Relaxed structures from a DFT study of interstitial H near the interface of HfO2/SiO2 on Si0.5Ge0.5(001) strained to Si

They can include metastable forms and reference structures, such as a clean host or a free molecule. Learned potentials proposed many of the starting structures, and made any amorphous part.

A periodic cell (Ge80H9Hf66O260Si164, charge +1), relaxed in HSE06:
579
Lattice="10.8885 10.8885 0 -10.8885 10.8885 0 1.0953 -0.3708 38.3968" pbc="T T T"
O -8.032 13.621 0.031
O 2.859 13.624 0.028
O -2.565 8.113 0.078
Si -1.422 9.262 0.141
O -2.556 19.002 0.083
Si -1.414 20.153 0.137
Si 1.972 7.05 0.236
Si -6.837 9.441 0.232
Si 4.036 9.439 0.226
Si -6.85 14.735 0.165
Si 4.034 14.747 0.158
Si 1.992 17.945 0.226
Si 1.606 1.723 0.274
Si -3.667 6.958 0.35
Si 1.605 12.618 0.27
Si -3.661 17.848 0.346
Si -1.767 3.613 0.446
Si -3.407 12.683 0.437
Si 7.487 12.693 0.43
Si -1.775 14.492 0.446
Si 0.208 8.101 1.438
Si 0.232 18.997 1.42
Ge -5.278 8.221 1.533
Ge 5.611 8.226 1.518
Si -8.048 10.973 1.505
Si 2.838 10.978 1.499
Si 5.655 13.653 1.536
Si 3.02 5.475 1.571
Si -2.415 10.919 1.573
Si 8.484 10.928 1.563
Si -5.239 13.631 1.552
Si 3.022 16.37 1.573
Ge 0.077 2.792 1.674
Si -2.572 5.403 1.691
Ge 0.074 13.68 1.672
Si -2.573 16.289 1.687
Si -1.12 6.786 2.934
Ge -9.341 9.509 2.886
Ge 1.534 9.516 2.88
Ge 7.02 9.6 2.93
Si -6.629 12.262 2.913
Si 4.255 12.292 2.884
Si -1.085 17.667 2.897
Ge 1.552 4.191 2.981
Ge -6.573 6.837 3.02
Ge 4.316 6.842 3.005
Ge -3.873 9.592 2.95
Ge 1.548 15.08 2.976
Ge -1.135 1.316 3.105
Ge -3.959 4.089 3.07
Ge -1.14 12.203 3.103
Ge -3.96 14.973 3.069
Si -2.442 19.065 4.239
Si -2.501 8.157 4.3
Si 2.914 8.21 4.341
Si -5.306 10.906 4.347
Si 5.598 10.956 4.303
Si -7.968 13.626 4.307
Si 2.917 13.63 4.305
Si -2.525 2.734 4.419
Si 0.167 5.485 4.408
Si -7.963 8.218 4.36
Ge -10.623 10.841 4.447
Ge 0.253 10.834 4.45
Si -2.533 13.617 4.422
Si 0.169 16.374 4.408
Ge -5.259 5.486 4.493
Ge 5.615 5.486 4.483
Si 4.218 9.64 5.691
Ge -3.72 17.707 5.729
Ge 1.62 1.401 5.81
Si -1.168 4.098 5.792
Ge 4.202 4.078 5.806
Ge 1.561 6.848 5.763
Ge -3.825 6.866 5.829
Si -6.615 9.547 5.775
Ge -1.217 9.502 5.788
Ge 9.69 9.501 5.788
Ge -3.906 12.231 5.761
Ge 6.983 12.248 5.767
Ge 1.603 12.296 5.802
Si -1.166 14.977 5.788
Ge 4.187 14.983 5.796
Ge 1.577 17.723 5.756
Ge 5.901 8.487 6.946
Si 0.158 2.719 7.182
Si -2.497 5.44 7.204
Si 2.841 5.438 7.183
Si -5.275 8.195 7.192
Ge 0.172 8.158 7.218
Si -7.934 10.896 7.201
Si -2.535 10.903 7.182
Si 2.941 10.92 7.208
Si 8.374 10.92 7.182
Ge -5.271 13.605 7.19
Si 0.165 13.619 7.19
Ge 5.617 13.633 7.182
Si -2.478 16.322 7.216
Si 2.901 16.385 7.203
Ge 0.197 19.047 7.21
H 5.057 7.396 7.922
Si -1.184 1.37 8.579
Ge -3.892 4.107 8.612
Ge 1.52 4.072 8.601
Si -6.614 6.815 8.582
Ge -3.87 9.534 8.589
Ge -9.319 9.553 8.612
Ge 1.555 9.554 8.602
Si 7.105 9.622 8.649
Ge -6.623 12.261 8.643
Si -1.195 12.251 8.568
Ge 4.272 12.279 8.631
Ge -3.897 14.984 8.604
Ge 1.552 14.995 8.573
Ge -1.181 17.699 8.646
Ge -1.2 6.802 8.655
Si 4.047 6.584 8.817
Si 2.938 2.787 10.013
Si -7.937 8.168 9.984
Si -2.538 8.195 10.044
Si 2.889 8.193 10.048
Si 8.353 8.199 10.028
Ge -5.209 10.906 10.045
Si 0.11 10.877 9.97
Ge 5.685 10.912 10.027
Si 11.001 10.867 9.969
Si -2.542 13.58 9.986
Si 8.341 13.581 9.984
Si 2.942 13.697 10.001
Si 5.593 16.344 9.996
Ge 0.175 5.431 10.072
Si 5.604 5.371 10.077
Ge 0.194 16.324 10.065
Ge 1.546 12.257 11.238
Ge 1.541 1.353 11.254
Ge -1.273 4.063 11.428
Ge -3.921 6.804 11.394
Ge 6.963 6.816 11.395
Ge -6.586 9.51 11.418
Si -1.209 9.543 11.445
Ge 4.321 9.514 11.422
Si 9.68 9.541 11.446
Ge -1.262 14.958 11.415
Si 4.296 15.007 11.446
Ge 1.593 17.74 11.434
Si 4.278 4.064 11.504
Ge 1.556 6.833 11.476
Ge -3.854 12.27 11.513
Ge 7.034 12.273 11.513
Si 2.927 10.976 12.645
Ge 0.156 2.63 12.714
Si -7.963 10.964 12.66
Ge 0.159 13.522 12.709
Si -2.599 5.467 12.83
Si 0.141 8.194 12.827
Si -2.591 16.357 12.82
Si 2.976 16.396 12.828
Si 0.161 19.074 12.804
Si 2.971 5.5 12.851
Ge -5.219 8.166 12.918
Ge 5.672 8.167 12.93
Si -2.55 10.829 12.928
Si 8.338 10.829 12.926
Si -5.266 13.607 12.915
Si 5.614 13.639 12.88
Ge 1.543 4.063 14.032
Ge -9.279 9.598 14.044
Ge 1.618 9.606 14.035
Ge 1.551 14.961 14.016
Si -1.212 6.817 14.175
Si -6.651 12.184 14.178
Si 4.24 12.206 14.155
Si -1.201 17.709 14.162
Ge -1.14 12.17 14.26
Ge 9.746 12.167 14.265
Ge -3.926 15.013 14.316
Ge 6.954 15.009 14.318
Ge 4.204 6.881 14.394
Ge 4.203 17.767 14.385
Ge -3.86 9.51 14.484
Ge 7.034 9.516 14.487
Si 0.004 16.109 15.343
Si 2.633 2.5 15.39
Si -0.006 5.216 15.353
Si 2.635 13.399 15.38
Si 0.546 0.182 15.527
Si -2.198 2.972 15.496
Si -7.631 8.784 15.535
Si 3.264 8.799 15.532
Si -5.835 10.427 15.525
Si 5.056 10.448 15.509
Si 0.553 11.078 15.52
Si -2.187 13.867 15.494
Si -5.049 5.769 15.668
Si 5.848 5.771 15.669
Si -2.634 7.822 15.787
Si 8.265 7.824 15.782
O 1.557 1.395 15.925
O -1.09 4.106 15.936
O 1.564 12.29 15.916
O -1.077 14.998 15.933
O -3.837 6.771 16.092
O 7.063 6.772 16.084
H 0.744 5.864 16.448
H 0.751 16.76 16.438
O 3.088 3.294 16.728
O 3.089 14.187 16.722
O -2.73 13.109 16.828
O 8.154 13.102 16.832
O 0.333 10.266 16.922
H -5.585 10.899 16.917
H 5.305 10.927 16.899
O 0.328 21.15 16.931
O 2.507 8.686 17.004
O 2.501 19.564 17.009
O 5.136 5.409 17.078
O 5.128 16.295 17.078
O -1.936 8.06 17.256
O -1.928 18.949 17.252
Si 1.307 9.368 17.881
Si 1.306 20.254 17.887
Si 2.606 3.368 18.274
O -0.826 5.905 18.328
Si -3.014 13.612 18.34
Si 7.873 13.611 18.343
Si 2.606 14.255 18.269
O -4.401 14.438 18.252
O 6.49 14.442 18.253
O -0.822 16.794 18.324
O 1.089 3.977 18.377
O 1.089 14.864 18.374
Si 5.325 4.643 18.479
Si -1.069 7.493 18.52
O 0.366 8.235 18.539
Si 5.323 15.532 18.478
Si -1.068 18.381 18.521
O 0.366 19.125 18.552
O -1.639 3.468 18.801
O -1.64 14.361 18.8
O -8.206 12.776 18.886
O 2.68 12.772 18.876
O 3.834 4.198 18.959
Si -0.36 4.483 18.972
O -8.896 10.252 19.046
O 1.988 10.25 19.047
O 3.834 15.08 18.96
Si -0.359 15.373 18.969
O -3.402 12.384 19.285
O 7.481 12.385 19.288
O -4.946 5.576 19.642
O 5.948 5.574 19.642
O -1.847 7.752 19.944
Si -8.8 11.65 19.863
Si 2.088 11.651 19.86
O -1.851 18.636 19.943
O 0.586 1.272 20.224
O 0.587 12.162 20.223
O -4.198 10.076 20.299
O 6.688 10.076 20.301
O -0.14 4.71 20.54
O -0.14 15.601 20.538
Si -3.332 11.434 20.578
Si 7.554 11.434 20.58
O -1.738 11.15 20.767
O 9.148 11.15 20.767
Si -4.484 5.191 21.149
O -7.929 11.492 21.203
O 2.961 11.495 21.198
Si -4.483 16.079 21.151
Si -0.481 1.034 21.387
O -3.041 4.535 21.406
Si -0.479 11.923 21.387
O -3.04 15.423 21.409
Si -1.664 7.991 21.543
Si -1.664 18.879 21.542
Hf -4.865 8.803 21.631
Hf 6.023 8.803 21.633
O -4.484 6.665 21.841
O 6.404 6.665 21.842
O -5.585 15.051 21.78
O 5.304 15.051 21.78
O -0.496 8.945 21.924
O -0.496 19.832 21.921
O 3.278 5.769 22.002
O -3.791 12.099 21.965
O 7.096 12.099 21.967
O 3.279 16.658 22
O -0.836 2.417 22.228
Hf -1.151 4.468 22.156
O -6.71 8.239 22.205
O 4.178 8.238 22.203
O -0.835 13.306 22.228
Hf -1.149 15.357 22.155
O -1.549 6.577 22.386
O -3.005 8.566 22.362
O 7.884 8.566 22.362
O -1.548 17.466 22.387
O 2.874 3.16 22.512
Si 3.911 4.379 22.534
O 1.585 7.711 22.479
O 2.875 14.049 22.511
Si 3.911 15.268 22.533
O 1.585 18.6 22.478
O 0.165 0.279 22.667
Si 3.045 7.199 22.7
O 0.168 11.169 22.666
Si 3.045 18.087 22.7
O -5.449 10.268 22.907
O 5.438 10.268 22.908
Hf -7.725 11.935 23.119
Hf 3.164 11.935 23.116
O 0.413 4.814 23.476
Hf 0.723 9.241 23.453
O 0.414 15.703 23.476
Hf 0.723 20.129 23.452
O -8.272 9.967 23.61
O 2.618 9.968 23.609
Hf -3.281 6.647 23.657
Hf -3.281 17.536 23.657
Hf -4.284 11.746 23.856
Hf 6.604 11.745 23.858
O -5.968 12.839 23.906
O 4.919 12.838 23.907
O 1.603 1.826 24.049
O 1.605 12.715 24.049
O 3.864 4.615 24.186
O -4.391 5.022 24.155
O 3.864 15.503 24.185
O -4.391 15.911 24.155
Hf -0.43 1.549 24.283
O -2.008 4.876 24.271
Hf -0.429 12.438 24.283
O -2.459 12.883 24.331
O 8.429 12.883 24.332
O -2.007 15.764 24.271
O 3.378 7.224 24.372
O -4.98 7.622 24.373
O 5.908 7.622 24.373
O 3.378 18.112 24.372
Hf 1.866 3.838 24.505
Hf -6.419 9.204 24.455
Hf 4.468 9.205 24.457
Hf 1.867 14.727 24.505
O 0.601 7.836 24.986
O 0.601 18.724 24.985
Hf -0.436 6.04 25.059
O -2.129 7.451 25.11
O -0.224 10.617 25.063
O 10.664 10.617 25.063
Hf -0.436 16.929 25.059
O -2.129 18.34 25.111
O -4.645 10.166 25.223
O 6.244 10.165 25.224
Hf 5.07 5.931 25.319
Hf -3.364 14.507 25.344
Hf 7.524 14.507 25.344
Hf 5.069 16.819 25.319
O -7.153 11.233 25.389
O 3.736 11.231 25.391
O 0.14 3.076 25.587
O 0.14 13.964 25.587
O 1.403 5.493 25.784
O 1.403 16.381 25.784
O -4.287 12.576 25.858
O 6.601 12.575 25.859
Hf -6.323 13.09 26.038
Hf 4.564 13.089 26.039
O 2.738 3.013 26.219
O 2.738 13.902 26.219
Hf 2.182 7.325 26.337
O -5.277 14.908 26.26
O 5.611 14.907 26.26
Hf 2.182 18.215 26.336
O -7.154 8.785 26.352
O 3.735 8.784 26.354
O -4.161 6.276 26.655
O 6.727 6.277 26.656
O 3.782 6.038 26.836
O -2.254 9.775 26.849
O 8.634 9.775 26.849
O 3.782 16.927 26.836
O -1.074 6.003 26.934
O -1.074 16.892 26.934
Hf -2.559 7.589 27.11
Hf 8.329 7.589 27.11
Hf -0.335 10.434 27.116
Hf 10.554 10.434 27.116
Hf 6.851 10.65 27.085
Hf -4.037 10.65 27.084
O 1.482 0.78 27.183
O -2.875 3.761 27.238
O 1.307 9.127 27.199
Hf -7.843 10.48 27.236
Hf 3.045 10.479 27.238
O 1.483 11.669 27.183
O -2.875 14.65 27.238
O 1.307 20.016 27.198
O -0.932 1.463 27.369
O -0.932 12.351 27.369
Hf 0.964 2.718 27.486
Hf 0.963 13.606 27.486
O -6.17 11.792 27.673
O 4.719 11.792 27.674
O -4.353 8.826 27.887
O 6.535 8.826 27.889
Hf -4.35 4.925 28.224
Hf -4.35 15.813 28.224
O -0.886 7.94 28.348
O -0.886 18.829 28.347
O 1.966 6.906 28.393
O 1.967 17.795 28.392
O -0.475 3.92 28.53
O -3.6 12.034 28.511
O 7.289 12.034 28.511
O -0.475 14.808 28.529
O 2.27 3.791 28.646
O 2.27 14.68 28.645
Hf -1.988 13.392 28.706
Hf 8.9 13.393 28.705
Hf 3.405 5.476 28.817
O -5.952 14.571 28.793
O 4.937 14.571 28.792
Hf 3.405 16.364 28.816
O -2.836 6.18 28.873
O -2.836 17.069 28.873
Hf -0.904 5.864 29.072
Hf -0.904 16.752 29.072
O -5.643 6.401 29.172
O 5.246 6.401 29.172
O -8.09 9.723 29.196
O 2.798 9.722 29.198
O -0.239 10.334 29.196
O 10.65 10.334 29.196
Hf 0.859 8.516 29.302
Hf 0.86 19.405 29.301
Hf -5.264 12.776 29.528
Hf 5.624 12.776 29.528
O 0.952 1.873 29.686
Hf -5.087 8.337 29.716
Hf 5.801 8.336 29.717
O 0.951 12.761 29.685
O -3.563 14.359 29.736
O 7.326 14.36 29.736
O -5.455 10.485 29.971
O 5.433 10.485 29.971
O -7.127 12.4 30.227
O 3.761 12.4 30.225
O 0.203 6.942 30.44
O 0.204 17.831 30.439
Hf 2.388 2.975 30.526
Hf 2.387 13.863 30.525
O -1.593 12.763 30.595
O 9.296 12.763 30.594
O 2.926 5.112 30.702
O -3.478 8.219 30.704
O 7.411 8.218 30.703
O 2.926 15.999 30.7
Hf -7.25 10.369 30.843
Hf 3.639 10.369 30.845
Hf 0.033 11.378 30.907
Hf 10.922 11.379 30.907
O -1.317 4.649 31.084
O -1.318 15.538 31.083
O -6.445 8.484 31.218
O 4.444 8.484 31.221
O 0.932 9.362 31.21
O 0.934 20.251 31.209
O -5.003 13.387 31.573
O 5.885 13.387 31.571
Hf -2.93 14.13 31.723
Hf 7.959 14.131 31.723
O 1.978 0.85 31.928
O 1.977 11.738 31.927
O 1.098 3.691 31.986
O 1.097 14.579 31.985
Si -0.271 4.495 32.293
Si -3.142 8.412 32.268
Si 7.747 8.412 32.268
Si -0.272 15.383 32.292
O 3.542 3.392 32.387
O -3.778 4.924 32.421
O 3.541 14.28 32.385
O -3.778 15.812 32.421
O -1.684 7.85 32.53
Hf 0.304 7.866 32.465
O -1.683 18.74 32.529
Hf 0.305 18.754 32.462
O 2.432 7.218 32.587
O -3.391 9.955 32.65
O 7.498 9.956 32.648
O -0.977 10.989 32.604
O 9.912 10.989 32.603
O 2.432 18.105 32.583
Hf 2.548 5.192 32.778
Si -6.028 13.492 32.84
Si 4.86 13.491 32.837
Hf 2.548 16.079 32.776
O 0.386 5.812 32.94
O 0.385 16.701 32.939
O -7.637 9.845 33.02
O 3.251 9.844 33.022
O -3.042 12.599 32.964
O 7.847 12.6 32.962
O -4.346 7.593 33.084
O 6.543 7.594 33.085
Si 8.444 11.14 33.249
O -6.606 12.016 33.214
O 4.282 12.015 33.211
O 4.768 5.957 33.273
Hf -6.794 7.957 33.277
Hf 4.094 7.957 33.281
Si -2.444 11.139 33.251
Si -8.111 11.364 33.314
Si 2.776 11.364 33.313
O 4.769 16.845 33.272
O -1.069 3.577 33.403
Si -4.473 5.944 33.423
Si 6.415 5.945 33.422
O -1.071 14.466 33.402
O -5.433 14.204 34.181
O 5.455 14.204 34.177
O 0.33 8.71 34.265
O 0.334 19.598 34.262
O 1.954 0.779 34.632
O 1.952 11.668 34.63
O 2.473 5.211 34.742
O 2.473 16.1 34.739
O -3.666 5.849 34.839
O -3.666 16.738 34.838
O -2.59 10.957 34.875
O 8.296 10.958 34.873
Si -0.864 3.427 35.059
O 3.459 7.625 35.144
Si -0.866 14.315 35.057
O 3.458 18.515 35.139
O 0.655 2.872 35.425
O 0.654 13.761 35.421
O -1.215 4.905 35.595
O -1.59 7.456 35.59
O -2.059 13.391 35.594
O 8.83 13.392 35.593
O -1.215 15.793 35.593
O -1.587 18.344 35.588
O 3.516 2.527 35.672
Si -0.096 8.133 35.697
O 3.515 13.416 35.667
Si -5.749 13.676 35.703
Si 5.138 13.68 35.7
Si -0.093 19.021 35.693
Si 1.989 1.94 35.769
Si -2.362 6.05 35.794
Si 2.484 6.462 35.757
O -4.659 12.457 35.835
O 6.229 12.462 35.836
Si 1.988 12.83 35.765
Si -2.361 16.939 35.79
Si 2.486 17.351 35.753
Si -3.049 12.131 35.878
Si 7.839 12.133 35.876
O 0.981 6.989 36.066
O 0.984 17.877 36.065
O -0.046 20.097 36.945
O -0.047 9.207 36.951
O -5.419 14.665 36.964
O 5.463 14.674 36.956
O 1.91 1.227 37.224
O 2.905 5.891 37.224
O 1.909 12.119 37.22
O 2.915 16.781 37.218
O -2.97 5.957 37.298
O -2.967 16.85 37.296
H -5.14 9.634 37.394
H 5.726 9.618 37.378
O -2.737 11.673 37.387
O 8.153 11.675 37.385
H -0.2 3.674 37.516
H -0.213 14.556 37.515
O -6.852 7.947 38.211
O 4.01 7.948 38.23
